Relaxed structures from a DFT study of the reaction N (adatom) + Si (top layer) → N (top layer) + Si (adatom) (incorporation of an adatom) on clean Si(001)-2×1

They can include metastable forms and reference structures, such as a clean host or a free molecule. Learned potentials proposed many of the starting structures, and made any amorphous part.

A slab (H32NSi112, net moment 1 μB), relaxed in r2SCAN+rVV10 with the first 64 atoms held:
145
Lattice="15.3748 0 0 0 15.3748 0 0 0 22.5" pbc="T T F"
H 1.922 0.789 6
H 5.766 0.789 6
H 9.609 0.789 6
H 13.453 0.789 6
H 1.922 3.055 6
H 5.766 3.055 6
H 9.609 3.055 6
H 13.453 3.055 6
H 1.922 4.633 6
H 5.766 4.633 6
H 9.609 4.633 6
H 13.453 4.633 6
H 1.922 6.899 6
H 5.766 6.899 6
H 9.609 6.899 6
H 13.453 6.899 6
H 1.922 8.476 6
H 5.766 8.476 6
H 9.609 8.476 6
H 13.453 8.476 6
H 1.922 10.742 6
H 5.766 10.742 6
H 9.609 10.742 6
H 13.453 10.742 6
H 1.922 12.32 6
H 5.766 12.32 6
H 9.609 12.32 6
H 13.453 12.32 6
H 1.922 14.586 6
H 5.766 14.586 6
H 9.609 14.586 6
H 13.453 14.586 6
Si 1.922 1.922 6.968
Si 5.766 1.922 6.968
Si 9.609 1.922 6.968
Si 13.453 1.922 6.968
Si 1.922 5.766 6.968
Si 5.766 5.766 6.968
Si 9.609 5.766 6.968
Si 13.453 5.766 6.968
Si 1.922 9.609 6.968
Si 5.766 9.609 6.968
Si 9.609 9.609 6.968
Si 13.453 9.609 6.968
Si 1.922 13.453 6.968
Si 5.766 13.453 6.968
Si 9.609 13.453 6.968
Si 13.453 13.453 6.968
Si 0 1.922 8.327
Si 3.844 1.922 8.327
Si 7.687 1.922 8.327
Si 11.531 1.922 8.327
Si 0 5.766 8.327
Si 3.844 5.766 8.327
Si 7.687 5.766 8.327
Si 11.531 5.766 8.327
Si 0 9.609 8.327
Si 3.844 9.609 8.327
Si 7.687 9.609 8.327
Si 11.531 9.609 8.327
Si 0 13.453 8.327
Si 3.844 13.453 8.327
Si 7.687 13.453 8.327
Si 11.531 13.453 8.327
Si 3.867 0.003 9.689
Si 7.663 3.846 9.683
Si 11.594 3.845 9.685
Si 3.911 3.854 9.695
Si 15.338 3.853 9.704
Si 3.839 7.684 9.668
Si 7.621 7.686 9.663
Si 11.564 7.684 9.658
Si 15.326 7.677 9.664
Si 3.919 11.525 9.69
Si 7.667 11.533 9.681
Si 11.587 11.533 9.68
Si 15.373 11.539 9.674
Si 7.652 15.368 9.708
Si 11.536 15.37 9.704
Si 15.302 15.373 9.691
Si 1.89 0.006 10.938
Si 9.631 3.803 10.927
Si 1.946 3.852 10.945
Si 1.886 7.687 10.944
Si 9.591 7.668 10.883
Si 1.959 11.534 10.942
Si 9.627 11.552 10.938
Si 9.595 15.338 11.021
Si 5.749 0.009 11.15
Si 5.715 7.684 11.094
Si 13.448 7.667 11.097
Si 13.492 11.556 11.108
Si 13.41 0.001 11.165
Si 5.808 3.874 11.169
Si 13.451 3.876 11.186
Si 5.808 11.512 11.162
Si 9.636 5.739 12.192
Si 9.594 9.598 12.17
Si 1.914 1.927 12.268
Si 9.617 1.919 12.296
Si 1.909 5.77 12.279
Si 1.923 9.612 12.269
Si 1.917 13.459 12.264
Si 13.52 9.604 12.43
Si 9.609 13.398 12.365
Si 5.77 9.544 12.547
Si 5.751 13.451 12.548
Si 5.766 1.945 12.561
Si 13.435 1.934 12.572
Si 5.779 5.835 12.572
Si 13.387 5.825 12.61
Si 13.442 13.436 12.576
Si 11.476 9.54 13.571
Si 7.88 6.115 13.731
Si 7.859 9.304 13.696
Si 0.1 1.826 13.806
Si 3.73 2.04 13.803
Si 7.803 1.957 13.802
Si 11.409 2.049 13.834
Si 3.734 5.678 13.814
Si 0.08 5.894 13.818
Si 0.097 9.503 13.798
Si 3.741 9.703 13.803
Si 3.727 13.346 13.8
Si 7.751 13.421 13.822
Si 0.107 13.565 13.803
Si 11.289 5.816 13.856
Si 11.44 13.3 13.904
N 8.434 7.712 14.349
Si 2.851 0.006 14.535
Si 0.97 3.863 14.543
Si 2.826 7.693 14.547
Si 0.985 11.53 14.53
Si 8.694 4.046 14.612
Si 10.569 15.368 14.592
Si 10.198 7.788 14.768
Si 8.313 11.345 14.848
Si 10.642 11.307 14.976
Si 8.343 0.004 15.077
Si 10.909 3.918 15.245
Si 0.628 0.007 15.261
Si 3.2 3.855 15.257
Si 0.604 7.703 15.279
Si 3.212 11.526 15.253
Si 11.518 9.322 15.955

A slab (H32NSi112, net moment 1 μB), relaxed in r2SCAN+rVV10 with the first 64 atoms held:
145
Lattice="15.3748 0 0 0 15.3748 0 0 0 22.5" pbc="T T F"
H 1.922 0.789 6
H 5.766 0.789 6
H 9.609 0.789 6
H 13.453 0.789 6
H 1.922 3.055 6
H 5.766 3.055 6
H 9.609 3.055 6
H 13.453 3.055 6
H 1.922 4.633 6
H 5.766 4.633 6
H 9.609 4.633 6
H 13.453 4.633 6
H 1.922 6.899 6
H 5.766 6.899 6
H 9.609 6.899 6
H 13.453 6.899 6
H 1.922 8.476 6
H 5.766 8.476 6
H 9.609 8.476 6
H 13.453 8.476 6
H 1.922 10.742 6
H 5.766 10.742 6
H 9.609 10.742 6
H 13.453 10.742 6
H 1.922 12.32 6
H 5.766 12.32 6
H 9.609 12.32 6
H 13.453 12.32 6
H 1.922 14.586 6
H 5.766 14.586 6
H 9.609 14.586 6
H 13.453 14.586 6
Si 1.922 1.922 6.968
Si 5.766 1.922 6.968
Si 9.609 1.922 6.968
Si 13.453 1.922 6.968
Si 1.922 5.766 6.968
Si 5.766 5.766 6.968
Si 9.609 5.766 6.968
Si 13.453 5.766 6.968
Si 1.922 9.609 6.968
Si 5.766 9.609 6.968
Si 9.609 9.609 6.968
Si 13.453 9.609 6.968
Si 1.922 13.453 6.968
Si 5.766 13.453 6.968
Si 9.609 13.453 6.968
Si 13.453 13.453 6.968
Si 0 1.922 8.327
Si 3.844 1.922 8.327
Si 7.687 1.922 8.327
Si 11.531 1.922 8.327
Si 0 5.766 8.327
Si 3.844 5.766 8.327
Si 7.687 5.766 8.327
Si 11.531 5.766 8.327
Si 0 9.609 8.327
Si 3.844 9.609 8.327
Si 7.687 9.609 8.327
Si 11.531 9.609 8.327
Si 0 13.453 8.327
Si 3.844 13.453 8.327
Si 7.687 13.453 8.327
Si 11.531 13.453 8.327
Si 3.901 0.004 9.682
Si 7.628 3.846 9.689
Si 11.55 3.842 9.686
Si 3.874 3.852 9.703
Si 15.3 3.85 9.696
Si 3.882 7.684 9.658
Si 7.656 7.684 9.661
Si 11.603 7.689 9.655
Si 15.371 7.68 9.671
Si 3.883 11.522 9.698
Si 7.637 11.531 9.685
Si 11.556 11.535 9.678
Si 15.335 11.541 9.667
Si 7.682 15.369 9.703
Si 11.568 15.37 9.707
Si 15.335 15.372 9.7
Si 1.942 0.002 10.938
Si 1.889 3.847 10.944
Si 9.587 3.806 10.945
Si 1.95 7.685 10.944
Si 9.638 7.676 10.876
Si 1.905 11.531 10.94
Si 9.593 11.55 10.94
Si 9.628 15.336 11.017
Si 5.789 0.012 11.139
Si 5.756 7.674 11.087
Si 13.493 7.68 11.099
Si 13.452 11.568 11.102
Si 5.762 3.873 11.179
Si 13.403 3.867 11.174
Si 5.771 11.504 11.169
Si 13.45 15.37 11.177
Si 9.604 5.762 12.189
Si 9.59 9.596 12.177
Si 1.912 1.923 12.268
Si 9.589 1.912 12.315
Si 1.912 5.765 12.276
Si 1.924 9.61 12.267
Si 1.915 13.455 12.264
Si 13.521 9.624 12.427
Si 9.63 13.398 12.359
Si 5.769 9.527 12.549
Si 5.741 13.456 12.534
Si 5.765 1.935 12.565
Si 13.43 1.935 12.576
Si 5.79 5.836 12.579
Si 13.414 5.821 12.582
Si 13.423 13.433 12.597
Si 11.477 9.569 13.567
Si 7.901 6.019 13.744
Si 7.854 9.261 13.704
Si 3.728 1.824 13.801
Si 11.401 1.843 13.847
Si 0.098 2.034 13.808
Si 7.775 2.102 13.845
Si 0.086 5.67 13.809
Si 3.736 5.896 13.813
Si 11.329 5.915 13.811
Si 3.738 9.487 13.807
Si 0.098 9.719 13.79
Si 0.104 13.342 13.801
Si 7.736 13.34 13.803
Si 3.726 13.567 13.799
Si 11.406 13.395 13.927
N 8.419 7.669 14.346
Si 0.983 0.001 14.537
Si 2.855 3.861 14.535
Si 0.971 7.695 14.542
Si 2.861 11.527 14.526
Si 8.637 0.013 14.587
Si 10.485 3.884 14.568
Si 10.162 7.803 14.774
Si 8.357 11.299 14.874
Si 10.688 11.343 14.959
Si 8.28 4.062 15.158
Si 10.851 15.342 15.198
Si 3.208 0.007 15.259
Si 0.628 3.853 15.258
Si 3.191 7.695 15.279
Si 0.635 11.526 15.251
Si 11.516 9.312 15.942

A slab (H32NSi112, net moment 1 μB), relaxed in r2SCAN+rVV10 with the first 64 atoms held:
145
Lattice="15.3748 0 0 0 15.3748 0 0 0 22.5" pbc="T T F"
H 1.922 0.789 6
H 5.766 0.789 6
H 9.609 0.789 6
H 13.453 0.789 6
H 1.922 3.055 6
H 5.766 3.055 6
H 9.609 3.055 6
H 13.453 3.055 6
H 1.922 4.633 6
H 5.766 4.633 6
H 9.609 4.633 6
H 13.453 4.633 6
H 1.922 6.899 6
H 5.766 6.899 6
H 9.609 6.899 6
H 13.453 6.899 6
H 1.922 8.476 6
H 5.766 8.476 6
H 9.609 8.476 6
H 13.453 8.476 6
H 1.922 10.742 6
H 5.766 10.742 6
H 9.609 10.742 6
H 13.453 10.742 6
H 1.922 12.32 6
H 5.766 12.32 6
H 9.609 12.32 6
H 13.453 12.32 6
H 1.922 14.586 6
H 5.766 14.586 6
H 9.609 14.586 6
H 13.453 14.586 6
Si 1.922 1.922 6.968
Si 5.766 1.922 6.968
Si 9.609 1.922 6.968
Si 13.453 1.922 6.968
Si 1.922 5.766 6.968
Si 5.766 5.766 6.968
Si 9.609 5.766 6.968
Si 13.453 5.766 6.968
Si 1.922 9.609 6.968
Si 5.766 9.609 6.968
Si 9.609 9.609 6.968
Si 13.453 9.609 6.968
Si 1.922 13.453 6.968
Si 5.766 13.453 6.968
Si 9.609 13.453 6.968
Si 13.453 13.453 6.968
Si 0 1.922 8.327
Si 3.844 1.922 8.327
Si 7.687 1.922 8.327
Si 11.531 1.922 8.327
Si 0 5.766 8.327
Si 3.844 5.766 8.327
Si 7.687 5.766 8.327
Si 11.531 5.766 8.327
Si 0 9.609 8.327
Si 3.844 9.609 8.327
Si 7.687 9.609 8.327
Si 11.531 9.609 8.327
Si 0 13.453 8.327
Si 3.844 13.453 8.327
Si 7.687 13.453 8.327
Si 11.531 13.453 8.327
Si 3.882 0.004 9.702
Si 7.648 0.006 9.708
Si 11.532 0.004 9.707
Si 15.313 -0.001 9.687
Si 3.912 3.845 9.689
Si 7.649 3.833 9.667
Si 11.592 3.837 9.674
Si 15.36 3.84 9.683
Si 3.831 7.693 9.66
Si 7.619 7.693 9.66
Si 11.573 7.696 9.651
Si 15.324 7.701 9.664
Si 3.913 11.522 9.696
Si 7.676 11.525 9.694
Si 11.595 11.529 9.691
Si 15.335 11.519 9.711
Si 1.899 -0.002 10.94
Si 1.953 3.843 10.942
Si 9.617 3.785 10.893
Si 1.883 7.693 10.943
Si 9.6 7.723 10.864
Si 1.947 11.527 10.945
Si 9.583 0.019 11.022
Si 9.646 11.553 10.954
Si 13.477 3.836 11.131
Si 5.703 7.702 11.077
Si 13.447 7.727 11.099
Si 5.771 0.015 11.183
Si 5.801 3.856 11.157
Si 5.811 11.509 11.169
Si 13.445 11.492 11.204
Si 13.42 15.36 11.151
Si 9.579 5.75 12.062
Si 9.652 9.61 12.23
Si 1.932 1.92 12.269
Si 1.917 5.768 12.264
Si 1.906 9.608 12.28
Si 9.607 13.444 12.314
Si 1.92 13.452 12.269
Si 9.595 1.969 12.351
Si 13.49 5.812 12.45
Si 5.74 5.832 12.503
Si 13.469 1.917 12.555
Si 5.802 1.959 12.61
Si 5.773 9.545 12.56
Si 13.365 9.542 12.647
Si 5.776 13.438 12.568
Si 13.438 13.44 12.579
Si 11.395 5.837 13.505
Si 7.839 6.052 13.574
Si 7.866 9.235 13.712
Si 0.12 1.803 13.807
Si 3.743 2.043 13.813
Si 11.454 1.958 13.843
Si 3.734 5.679 13.793
Si 0.092 5.879 13.79
Si 0.079 9.482 13.823
Si 3.734 9.704 13.81
Si 3.737 13.344 13.802
Si 11.412 13.298 13.845
Si 7.799 13.428 13.831
Si 0.108 13.551 13.807
Si 7.835 2.007 13.921
Si 11.263 9.491 13.949
N 8.387 7.622 14.273
Si 2.872 0.005 14.544
Si 0.979 3.848 14.523
Si 2.83 7.69 14.545
Si 0.977 11.512 14.542
Si 8.655 11.309 14.619
Si 10.527 15.325 14.602
Si 10.868 4.026 14.804
Si 10.119 7.427 14.81
Si 8.4 4.199 14.931
Si 8.317 15.37 15.171
Si 3.203 3.864 15.254
Si 0.611 7.673 15.278
Si 10.866 11.439 15.255
Si 3.206 11.527 15.256
Si 0.646 15.365 15.265
Si 9.835 5.38 16.429

A slab (H32NSi112, net moment 1 μB), relaxed in r2SCAN+rVV10 with the first 64 atoms held:
145
Lattice="15.3748 0 0 0 15.3748 0 0 0 22.5" pbc="T T F"
H 1.922 0.789 6
H 5.766 0.789 6
H 9.609 0.789 6
H 13.453 0.789 6
H 1.922 3.055 6
H 5.766 3.055 6
H 9.609 3.055 6
H 13.453 3.055 6
H 1.922 4.633 6
H 5.766 4.633 6
H 9.609 4.633 6
H 13.453 4.633 6
H 1.922 6.899 6
H 5.766 6.899 6
H 9.609 6.899 6
H 13.453 6.899 6
H 1.922 8.476 6
H 5.766 8.476 6
H 9.609 8.476 6
H 13.453 8.476 6
H 1.922 10.742 6
H 5.766 10.742 6
H 9.609 10.742 6
H 13.453 10.742 6
H 1.922 12.32 6
H 5.766 12.32 6
H 9.609 12.32 6
H 13.453 12.32 6
H 1.922 14.586 6
H 5.766 14.586 6
H 9.609 14.586 6
H 13.453 14.586 6
Si 1.922 1.922 6.968
Si 5.766 1.922 6.968
Si 9.609 1.922 6.968
Si 13.453 1.922 6.968
Si 1.922 5.766 6.968
Si 5.766 5.766 6.968
Si 9.609 5.766 6.968
Si 13.453 5.766 6.968
Si 1.922 9.609 6.968
Si 5.766 9.609 6.968
Si 9.609 9.609 6.968
Si 13.453 9.609 6.968
Si 1.922 13.453 6.968
Si 5.766 13.453 6.968
Si 9.609 13.453 6.968
Si 13.453 13.453 6.968
Si 0 1.922 8.327
Si 3.844 1.922 8.327
Si 7.687 1.922 8.327
Si 11.531 1.922 8.327
Si 0 5.766 8.327
Si 3.844 5.766 8.327
Si 7.687 5.766 8.327
Si 11.531 5.766 8.327
Si 0 9.609 8.327
Si 3.844 9.609 8.327
Si 7.687 9.609 8.327
Si 11.531 9.609 8.327
Si 0 13.453 8.327
Si 3.844 13.453 8.327
Si 7.687 13.453 8.327
Si 11.531 13.453 8.327
Si 11.616 7.69 9.644
Si 3.915 0.004 9.696
Si 7.675 0.006 9.702
Si 11.563 0.005 9.712
Si 15.345 0.001 9.695
Si 3.874 3.847 9.697
Si 7.618 3.835 9.671
Si 11.557 3.834 9.673
Si 15.321 3.838 9.677
Si 3.876 7.694 9.651
Si 7.657 7.696 9.657
Si 15.372 7.698 9.67
Si 3.878 11.523 9.704
Si 7.643 11.524 9.701
Si 11.553 11.53 9.692
Si 15.298 11.521 9.702
Si 9.652 7.713 10.848
Si 1.95 -0.001 10.941
Si 1.897 3.843 10.941
Si 9.579 3.781 10.899
Si 1.95 7.692 10.943
Si 1.892 11.529 10.944
Si 9.612 0.021 11.017
Si 9.602 11.544 10.972
Si 13.435 3.827 11.127
Si 5.747 7.713 11.07
Si 13.495 7.712 11.098
Si 5.811 0.016 11.175
Si 5.762 3.865 11.165
Si 5.768 11.509 11.181
Si 13.399 11.497 11.189
Si 13.459 15.37 11.164
Si 9.57 5.753 12.057
Si 9.645 9.582 12.23
Si 1.926 1.921 12.268
Si 1.915 5.767 12.266
Si 1.914 9.611 12.277
Si 1.917 13.452 12.269
Si 9.596 13.45 12.318
Si 9.613 1.963 12.359
Si 13.484 5.795 12.45
Si 5.739 5.85 12.506
Si 13.441 1.926 12.579
Si 5.789 1.96 12.601
Si 5.791 9.543 12.573
Si 13.393 9.542 12.616
Si 5.771 13.448 12.573
Si 13.437 13.438 12.575
Si 11.384 5.813 13.498
Si 7.839 6.09 13.575
Si 7.904 9.305 13.724
Si 3.737 1.821 13.812
Si 0.11 2.031 13.804
Si 0.087 5.666 13.787
Si 3.732 5.893 13.801
Si 3.74 9.484 13.811
Si 0.086 9.704 13.81
Si 0.104 13.341 13.81
Si 7.783 13.287 13.848
Si 11.407 13.505 13.841
Si 3.73 13.558 13.804
Si 11.416 1.886 13.879
Si 7.81 2.112 13.918
Si 11.32 9.384 13.919
N 8.389 7.652 14.274
Si 0.985 -0.001 14.543
Si 2.855 3.858 14.531
Si 0.981 7.683 14.54
Si 2.861 11.519 14.538
Si 8.669 0.001 14.615
Si 10.519 11.46 14.589
Si 10.881 3.999 14.799
Si 10.106 7.393 14.815
Si 8.427 4.253 14.945
Si 8.309 11.295 15.095
Si 10.884 15.369 15.214
Si 3.211 -0.001 15.264
Si 0.626 3.856 15.25
Si 3.199 7.684 15.279
Si 0.632 11.522 15.259
Si 9.895 5.362 16.474

A slab (H32NSi112, net moment 1 μB), relaxed in r2SCAN+rVV10 with the first 64 atoms held:
145
Lattice="15.3748 0 0 0 15.3748 0 0 0 22.5" pbc="T T F"
H 1.922 0.789 6
H 5.766 0.789 6
H 9.609 0.789 6
H 13.453 0.789 6
H 1.922 3.055 6
H 5.766 3.055 6
H 9.609 3.055 6
H 13.453 3.055 6
H 1.922 4.633 6
H 5.766 4.633 6
H 9.609 4.633 6
H 13.453 4.633 6
H 1.922 6.899 6
H 5.766 6.899 6
H 9.609 6.899 6
H 13.453 6.899 6
H 1.922 8.476 6
H 5.766 8.476 6
H 9.609 8.476 6
H 13.453 8.476 6
H 1.922 10.742 6
H 5.766 10.742 6
H 9.609 10.742 6
H 13.453 10.742 6
H 1.922 12.32 6
H 5.766 12.32 6
H 9.609 12.32 6
H 13.453 12.32 6
H 1.922 14.586 6
H 5.766 14.586 6
H 9.609 14.586 6
H 13.453 14.586 6
Si 1.922 1.922 6.968
Si 5.766 1.922 6.968
Si 9.609 1.922 6.968
Si 13.453 1.922 6.968
Si 1.922 5.766 6.968
Si 5.766 5.766 6.968
Si 9.609 5.766 6.968
Si 13.453 5.766 6.968
Si 1.922 9.609 6.968
Si 5.766 9.609 6.968
Si 9.609 9.609 6.968
Si 13.453 9.609 6.968
Si 1.922 13.453 6.968
Si 5.766 13.453 6.968
Si 9.609 13.453 6.968
Si 13.453 13.453 6.968
Si 0 1.922 8.327
Si 3.844 1.922 8.327
Si 7.687 1.922 8.327
Si 11.531 1.922 8.327
Si 0 5.766 8.327
Si 3.844 5.766 8.327
Si 7.687 5.766 8.327
Si 11.531 5.766 8.327
Si 0 9.609 8.327
Si 3.844 9.609 8.327
Si 7.687 9.609 8.327
Si 11.531 9.609 8.327
Si 0 13.453 8.327
Si 3.844 13.453 8.327
Si 7.687 13.453 8.327
Si 11.531 13.453 8.327
Si 11.59 7.676 9.63
Si 7.666 0.001 9.689
Si 7.633 3.841 9.679
Si 11.566 3.842 9.692
Si 15.321 3.85 9.698
Si 3.866 3.858 9.714
Si 3.875 7.687 9.667
Si 7.661 7.685 9.659
Si 15.365 7.686 9.68
Si 3.885 11.526 9.7
Si 7.634 11.535 9.675
Si 11.541 11.545 9.665
Si 15.334 11.528 9.689
Si 3.888 15.368 9.706
Si 11.581 15.373 9.701
Si 15.349 15.372 9.697
Si 9.589 3.801 10.93
Si 9.649 7.686 10.866
Si 9.586 11.573 10.931
Si 9.621 0.002 10.968
Si 1.89 3.872 10.986
Si 1.942 7.686 10.966
Si 1.918 11.529 10.965
Si 1.926 15.356 10.986
Si 13.451 7.649 11.074
Si 5.766 7.683 11.083
Si 13.411 11.557 11.102
Si 5.795 0.002 11.156
Si 5.773 3.863 11.166
Si 13.436 3.857 11.177
Si 5.783 11.516 11.162
Si 13.473 15.371 11.167
Si 9.613 5.758 12.157
Si 9.63 9.615 12.157
Si 1.905 1.926 12.284
Si 9.593 1.918 12.306
Si 1.875 5.8 12.337
Si 1.996 9.608 12.283
Si 1.918 13.422 12.329
Si 9.595 13.459 12.302
Si 13.372 9.583 12.392
Si 5.831 5.828 12.548
Si 5.863 9.543 12.529
Si 5.77 1.936 12.566
Si 13.442 1.924 12.581
Si 13.466 5.807 12.584
Si 5.779 13.447 12.564
Si 13.439 13.435 12.581
Si 0.017 9.588 13.555
Si 11.37 5.819 13.734
Si 7.927 6.034 13.719
Si 7.941 9.343 13.711
Si 11.395 9.549 13.729
Si 3.729 1.831 13.802
Si 11.407 1.814 13.84
Si 0.102 2.026 13.829
Si 7.78 2.095 13.845
Si 3.788 5.814 13.774
Si 3.844 9.605 13.76
Si 7.786 13.279 13.842
Si 3.747 13.529 13.804
Si 11.406 13.559 13.834
Si 0.102 5.797 13.91
Si 0.081 13.318 13.881
N 8.487 7.688 14.265
Si 10.497 3.839 14.538
Si 10.513 11.526 14.526
Si 8.642 0 14.591
Si 2.83 3.846 14.551
Si 1.004 15.365 14.572
Si 10.235 7.689 14.691
Si 3.117 7.725 14.927
Si 3.199 11.532 14.888
Si 0.75 7.825 15.024
Si 0.835 11.349 15.024
Si 8.298 4.07 15.144
Si 8.312 11.301 15.137
Si 0.619 3.876 15.249
Si 3.226 15.371 15.215
Si 10.87 15.372 15.272
Si 14.866 9.627 15.911

A slab (H32NSi112, net moment 1 μB), relaxed in r2SCAN+rVV10 with the first 64 atoms held:
145
Lattice="15.3748 0 0 0 15.3748 0 0 0 22.5" pbc="T T F"
H 1.922 0.789 6
H 5.766 0.789 6
H 9.609 0.789 6
H 13.453 0.789 6
H 1.922 3.055 6
H 5.766 3.055 6
H 9.609 3.055 6
H 13.453 3.055 6
H 1.922 4.633 6
H 5.766 4.633 6
H 9.609 4.633 6
H 13.453 4.633 6
H 1.922 6.899 6
H 5.766 6.899 6
H 9.609 6.899 6
H 13.453 6.899 6
H 1.922 8.476 6
H 5.766 8.476 6
H 9.609 8.476 6
H 13.453 8.476 6
H 1.922 10.742 6
H 5.766 10.742 6
H 9.609 10.742 6
H 13.453 10.742 6
H 1.922 12.32 6
H 5.766 12.32 6
H 9.609 12.32 6
H 13.453 12.32 6
H 1.922 14.586 6
H 5.766 14.586 6
H 9.609 14.586 6
H 13.453 14.586 6
Si 1.922 1.922 6.968
Si 5.766 1.922 6.968
Si 9.609 1.922 6.968
Si 13.453 1.922 6.968
Si 1.922 5.766 6.968
Si 5.766 5.766 6.968
Si 9.609 5.766 6.968
Si 13.453 5.766 6.968
Si 1.922 9.609 6.968
Si 5.766 9.609 6.968
Si 9.609 9.609 6.968
Si 13.453 9.609 6.968
Si 1.922 13.453 6.968
Si 5.766 13.453 6.968
Si 9.609 13.453 6.968
Si 13.453 13.453 6.968
Si 0 1.922 8.327
Si 3.844 1.922 8.327
Si 7.687 1.922 8.327
Si 11.531 1.922 8.327
Si 0 5.766 8.327
Si 3.844 5.766 8.327
Si 7.687 5.766 8.327
Si 11.531 5.766 8.327
Si 0 9.609 8.327
Si 3.844 9.609 8.327
Si 7.687 9.609 8.327
Si 11.531 9.609 8.327
Si 0 13.453 8.327
Si 3.844 13.453 8.327
Si 7.687 13.453 8.327
Si 11.531 13.453 8.327
Si 7.672 7.697 9.646
Si 11.602 7.691 9.645
Si 3.899 0.004 9.699
Si 7.655 0.003 9.698
Si 15.361 0.006 9.704
Si 7.644 3.832 9.663
Si 11.551 3.837 9.676
Si 15.323 3.844 9.691
Si 3.877 3.851 9.697
Si 3.866 7.686 9.664
Si 15.354 7.691 9.683
Si 3.878 11.52 9.707
Si 7.622 11.53 9.689
Si 11.556 11.536 9.684
Si 15.333 11.522 9.706
Si 11.57 15.372 9.69
Si 9.587 3.799 10.929
Si 9.649 7.689 10.868
Si 9.584 11.572 10.931
Si 1.954 0.025 10.985
Si 9.616 -0.001 10.967
Si 1.905 3.847 10.96
Si 1.929 7.691 10.965
Si 5.773 7.716 11.048
Si 1.919 11.51 10.986
Si 5.791 3.839 11.13
Si 13.416 3.839 11.136
Si 13.461 7.7 11.113
Si 13.458 15.364 11.142
Si 5.781 0.011 11.176
Si 5.759 11.5 11.19
Si 13.424 11.529 11.155
Si 9.588 5.758 12.153
Si 9.601 9.616 12.161
Si 9.584 1.915 12.304
Si 1.966 1.958 12.328
Si 1.853 5.767 12.278
Si 1.921 9.58 12.335
Si 1.928 13.455 12.285
Si 9.589 13.457 12.304
Si 5.869 5.831 12.425
Si 13.402 1.913 12.545
Si 13.381 5.787 12.505
Si 5.749 1.952 12.596
Si 5.79 9.522 12.582
Si 13.438 9.591 12.552
Si 5.763 13.442 12.575
Si 13.436 13.45 12.574
Si 3.827 5.775 13.554
Si 11.337 5.817 13.731
Si 7.891 6.03 13.708
Si 7.903 9.338 13.715
Si 11.357 9.55 13.74
Si 11.392 1.811 13.84
Si 0.063 1.948 13.769
Si 7.772 2.101 13.843
Si 0.007 5.774 13.754
Si 0.089 9.675 13.813
Si 0.107 13.349 13.808
Si 7.776 13.283 13.843
Si 3.732 13.548 13.825
Si 11.401 13.556 13.837
Si 3.732 1.948 13.903
Si 3.766 9.456 13.886
N 8.453 7.683 14.26
Si 10.467 3.835 14.529
Si 10.485 11.532 14.537
Si 8.632 0.005 14.594
Si 2.845 11.506 14.571
Si 1.019 15.357 14.556
Si 10.196 7.683 14.694
Si 0.713 3.875 14.912
Si 0.637 7.687 14.912
Si 3.083 3.985 15.003
Si 2.998 7.505 15.042
Si 8.266 4.077 15.143
Si 8.285 11.305 15.14
Si 3.227 0.025 15.245
Si 0.62 11.517 15.221
Si 10.861 15.37 15.272
Si 4.342 5.771 15.915
